Relaxed structures: Pnma CaSc2O4(100) on P63mc ZnO(10-10)

2 cells of CaSc2O4(100) on 4 of ZnO(10-10), with [010] along [1-21-3]; the film is strained by +1.5% and −5.0% in the plane and +1.5% along its normal. The learned potential PET-MAD placed the film on the substrate, for up to three pairs of terminations. DFT then relaxed up to 6 Å on each side of the interface, with the rest of the substrate held and the rest of the film rigid, and the same atoms of each slab alone.

The interface (16 Ca, 128 O, 32 Sc and 64 Zn atoms), relaxed in r2SCAN+rVV10:
240
Lattice="3.232 5.2019 0 -9.6961 5.2019 0 0 0 53.76" pbc="T T F"
O -4.851 3.217 6.694
O -1.619 3.217 6.694
O 1.613 3.217 6.694
O -4.851 8.418 6.694
Zn -8.087 5.027 7.018
Zn -4.855 5.027 7.018
Zn -1.623 5.027 7.018
Zn 1.609 5.027 7.018
Zn -3.235 2.608 7.496
Zn -0.003 2.608 7.496
Zn -6.467 7.81 7.496
Zn -3.235 7.809 7.496
O -0.007 0.644 7.623
O -6.471 5.846 7.623
O -3.239 5.846 7.623
O -0.007 5.846 7.623
O -3.233 3.235 9.453
O -0.001 3.235 9.453
Zn -6.466 5.194 9.525
Zn -3.233 5.194 9.525
Zn -0.001 5.194 9.525
O -6.465 8.436 9.453
O -3.233 8.436 9.453
Zn -6.466 10.396 9.525
Zn -4.849 2.624 10.37
Zn -1.617 2.625 10.37
Zn 1.615 2.624 10.37
O -8.081 5.846 10.402
O -4.849 5.846 10.402
O -1.617 5.846 10.402
O 1.615 5.846 10.402
Zn -4.849 7.826 10.37
O -4.848 3.228 12.256
O -1.616 3.228 12.256
O 1.616 3.228 12.256
Zn -8.08 5.204 12.256
Zn -4.848 5.204 12.256
Zn -1.616 5.204 12.256
Zn 1.616 5.204 12.256
O -4.848 8.43 12.256
O 0 0.627 13.189
Zn -3.232 2.603 13.189
Zn 0 2.603 13.189
O -6.464 5.829 13.189
O -3.232 5.829 13.189
O 0 5.829 13.189
Zn -6.464 7.805 13.189
Zn -3.232 7.805 13.189
Zn 0 0.002 15.055
O -3.232 3.228 15.055
O 0 3.228 15.055
Zn -6.464 5.204 15.055
Zn -3.232 5.204 15.055
Zn 0 5.204 15.055
O -6.464 8.43 15.055
O -3.232 8.43 15.055
Zn -4.848 2.603 15.988
Zn -1.616 2.603 15.988
Zn 1.616 2.603 15.988
O -8.08 5.829 15.988
O -4.848 5.829 15.988
O -1.616 5.829 15.988
O 1.616 5.829 15.988
Zn -4.848 7.805 15.988
O -4.848 3.228 17.854
O -1.616 3.228 17.854
O 1.616 3.228 17.854
Zn -8.08 5.204 17.854
Zn -4.848 5.204 17.854
Zn -1.616 5.204 17.854
Zn 1.616 5.204 17.854
O -4.848 8.43 17.854
O 0 0.627 18.787
Zn -3.232 2.603 18.787
Zn 0 2.603 18.787
O -6.464 5.829 18.787
O -3.232 5.829 18.787
O 0 5.829 18.787
Zn -6.464 7.805 18.787
Zn -3.232 7.805 18.787
Zn 0 0.002 20.653
O -3.232 3.228 20.653
O 0 3.228 20.653
Zn -6.464 5.204 20.653
Zn -3.232 5.204 20.653
Zn 0 5.204 20.653
O -6.464 8.43 20.653
O -3.232 8.43 20.653
Zn -4.848 2.603 21.586
Zn -1.616 2.603 21.586
Zn 1.616 2.603 21.586
O -8.08 5.829 21.586
O -4.848 5.829 21.586
O -1.616 5.829 21.586
O 1.616 5.829 21.586
Zn -4.848 7.805 21.586
O 1.565 3.247 23.423
Zn -4.721 5.133 23.4
Zn -8.12 5.21 23.442
Zn 1.48 5.206 23.418
O -4.832 3.161 23.518
O -1.646 3.204 23.498
Zn -1.61 5.185 23.459
O -4.773 8.437 23.474
O -6.394 5.881 24.049
O -0.101 0.681 24.167
Zn -6.467 7.83 24.254
Zn 0.018 2.622 24.427
Zn -3.223 2.511 24.451
O -0.055 5.742 24.531
O -3.187 5.785 24.454
Zn -3.237 7.766 24.512
Zn -6.264 5.399 25.869
Zn 2.897 5.283 25.989
O -6.63 8.457 26.084
Zn -3.165 5.068 26.317
O -3.193 3.083 26.412
O 0.113 3.083 26.39
O -8.107 5.682 26.395
O -3.168 8.406 26.445
Zn -0.011 5.043 26.475
Zn -5.029 9.013 26.937
O -4.822 5.724 26.976
Zn -1.5 2.39 27.107
O 1.574 5.757 27.225
Zn -7.916 7.461 27.224
Zn -1.554 7.491 27.176
O -1.633 5.571 27.48
Ca -5.9 4.636 28.632
Ca -4.208 7.048 28.626
O -6.891 6.794 28.784
O -5.006 9.194 28.853
O -2.036 7.723 29.238
O -3.78 5.069 29.579
Sc -1.66 5.632 29.821
O -0.19 1.482 29.972
O 1.423 4.059 30.009
Sc -3.358 3.11 30.117
Sc -8.183 5.719 30.103
Sc -6.545 8.321 30.114
O -1.542 3.802 30.487
O 0.029 6.407 30.539
O -6.379 4.815 30.923
O -4.774 7.412 30.934
Sc 1.822 5.641 31.209
Sc 0.229 3.028 31.256
O -7.64 7.173 31.544
O -6.032 9.8 31.541
Sc -4.563 5.534 31.558
Sc -2.996 8.128 31.597
O -2.485 6.132 31.805
O -4.139 3.495 31.915
O -1.203 1.992 32.701
O 0.421 4.58 32.711
Ca -2.012 4.155 33.076
Ca -0.406 6.725 33.073
Ca -7.805 5.486 33.165
Ca -6.191 8.083 33.169
O -5.19 5.892 33.513
O -3.595 8.496 33.501
O -8.179 7.434 34.311
O -6.563 10.035 34.311
Sc -0.562 1.632 34.71
O -3.641 3.296 34.705
Sc 1.054 4.233 34.71
O -2.025 5.897 34.705
Sc -5.46 4.29 34.828
Sc -3.844 6.891 34.828
O -0.798 3.544 35.278
O 0.818 6.145 35.278
O -7.142 5.12 35.705
O -5.526 7.721 35.705
Sc -2.478 4.379 36.155
Sc -0.862 6.98 36.155
O -4.297 5.37 36.276
Sc -7.377 7.03 36.273
O -2.681 7.971 36.276
Sc -5.761 9.632 36.273
O 0.239 1.231 36.669
O 1.855 3.832 36.669
O -2.722 2.771 37.479
O -1.106 5.372 37.479
Ca -0.177 3.182 37.834
Ca 1.439 5.783 37.834
Ca -5.833 4.488 37.929
Ca -4.217 7.088 37.929
O -6.766 6.672 38.281
O -5.15 9.273 38.281
O -3.799 5.133 39.091
O -2.183 7.734 39.091
O -0.259 1.469 39.485
Sc -3.335 3.131 39.488
O 1.357 4.07 39.485
Sc -1.719 5.732 39.488
Sc -8.137 5.675 39.607
Sc -6.521 8.276 39.607
O -1.485 3.821 40.057
O 0.131 6.422 40.057
O -6.452 4.846 40.481
O -4.836 7.447 40.481
Sc 0.195 2.987 40.935
Sc 1.811 5.588 40.935
Sc -4.602 5.536 41.05
O -7.681 7.196 41.056
Sc -2.986 8.136 41.05
O -6.065 9.797 41.056
O -4.138 3.534 41.449
O -2.522 6.135 41.449
O -1.167 1.999 42.248
O 0.449 4.6 42.248
Ca -2.173 4.206 42.647
Ca -0.557 6.807 42.647
Ca -7.651 5.428 42.673
Ca -6.035 8.029 42.673
O -5.228 5.883 43.032
O -3.612 8.484 43.032
O -8.201 7.412 43.867
O -6.585 10.012 43.867
Sc -0.596 1.638 44.169
Sc 1.02 4.239 44.169
O -3.588 3.301 44.267
O -1.972 5.902 44.267
Sc -5.408 4.352 44.532
Sc -3.792 6.953 44.532
O -0.737 3.507 44.813
O 0.879 6.108 44.813
O -7.255 5.114 45.153
O -5.639 7.714 45.153
Sc -7.409 6.994 45.667
Sc -5.793 9.595 45.667
Sc -2.51 4.465 45.759
O -4.236 5.405 45.762
Sc -0.894 7.066 45.759
O -2.62 8.006 45.762
O 0.28 1.144 46.395
O 1.896 3.745 46.395
O -2.533 2.76 46.946
O -0.917 5.361 46.946
Ca -0.298 3.241 47.089
Ca 1.318 5.842 47.089

The strained slab of Pnma CaSc2O4(100) alone (16 Ca, 64 O and 32 Sc atoms), relaxed in r2SCAN+rVV10:
112
Lattice="3.232 5.2019 0 -9.6961 5.2019 0 0 0 32" pbc="T T F"
Ca -5.943 4.524 6.796
Ca -4.327 7.125 6.796
O -6.564 6.643 6.933
O -4.948 9.244 6.933
O -3.75 5.032 7.485
O -2.134 7.633 7.485
O -0.188 1.476 8.111
O 1.428 4.077 8.111
Sc -8.15 5.743 8.125
Sc -6.534 8.344 8.125
Sc -3.361 3.078 8.21
Sc -1.745 5.679 8.211
O -1.586 3.798 8.709
O 0.03 6.399 8.708
O -6.379 4.79 9.05
O -4.763 7.391 9.05
Sc 0.252 3.024 9.353
Sc 1.868 5.625 9.353
O -7.618 7.182 9.616
O -6.002 9.783 9.616
Sc -4.626 5.524 9.712
Sc -3.01 8.125 9.712
O -4.148 3.497 10.007
O -2.532 6.098 10.007
O -1.188 1.963 10.839
O 0.429 4.564 10.839
Ca -1.996 4.112 11.213
Ca -7.818 5.487 11.246
Ca -0.38 6.713 11.213
Ca -6.202 8.088 11.246
O -5.208 5.885 11.624
O -3.592 8.486 11.624
O -8.176 7.418 12.43
O -6.56 10.019 12.43
Sc -0.559 1.616 12.829
O -3.638 3.28 12.824
Sc 1.057 4.217 12.829
O -2.022 5.881 12.824
Sc -5.457 4.274 12.947
Sc -3.841 6.875 12.947
O -0.794 3.528 13.397
O 0.822 6.129 13.397
O -7.138 5.104 13.824
O -5.522 7.705 13.824
Sc -2.474 4.363 14.274
Sc -0.859 6.964 14.274
O -4.294 5.354 14.395
Sc -7.373 7.014 14.392
O -2.678 7.955 14.395
Sc -5.757 9.616 14.392
O 0.243 1.215 14.788
O 1.859 3.816 14.788
O -2.718 2.755 15.598
O -1.102 5.356 15.598
Ca -0.174 3.166 15.953
Ca -5.829 4.472 16.048
Ca 1.442 5.767 15.953
Ca -4.213 7.072 16.048
O -6.763 6.656 16.4
O -5.147 9.257 16.4
O -3.796 5.117 17.211
O -2.18 7.718 17.211
O -0.255 1.453 17.604
Sc -3.331 3.115 17.607
O 1.361 4.054 17.604
Sc -1.715 5.716 17.607
Sc -8.133 5.659 17.726
Sc -6.517 8.26 17.726
O -1.482 3.805 18.176
O 0.134 6.406 18.176
O -6.449 4.83 18.6
O -4.833 7.431 18.6
Sc 0.198 2.971 19.054
Sc 1.814 5.572 19.054
Sc -4.598 5.52 19.17
O -7.677 7.18 19.175
Sc -2.982 8.12 19.17
O -6.061 9.781 19.175
O -4.135 3.518 19.568
O -2.519 6.119 19.568
O -1.163 1.983 20.367
O 0.453 4.584 20.367
Ca -2.17 4.19 20.766
Ca -7.647 5.412 20.792
Ca -0.554 6.791 20.766
Ca -6.031 8.013 20.792
O -5.225 5.867 21.151
O -3.609 8.468 21.151
O -8.198 7.396 21.986
O -6.582 9.996 21.986
Sc -0.593 1.622 22.288
Sc 1.023 4.223 22.288
O -3.585 3.285 22.386
O -1.969 5.886 22.386
Sc -5.404 4.336 22.651
Sc -3.788 6.937 22.651
O -0.734 3.491 22.933
O 0.882 6.092 22.933
O -7.252 5.098 23.272
O -5.636 7.698 23.272
Sc -7.405 6.978 23.786
Sc -5.789 9.579 23.786
Sc -2.506 4.449 23.878
O -4.232 5.389 23.881
Sc -0.891 7.05 23.878
O -2.616 7.99 23.881
O 0.283 1.128 24.514
O 1.899 3.729 24.514
O -2.53 2.744 25.065
O -0.914 5.345 25.065
Ca -0.294 3.225 25.208
Ca 1.322 5.826 25.208
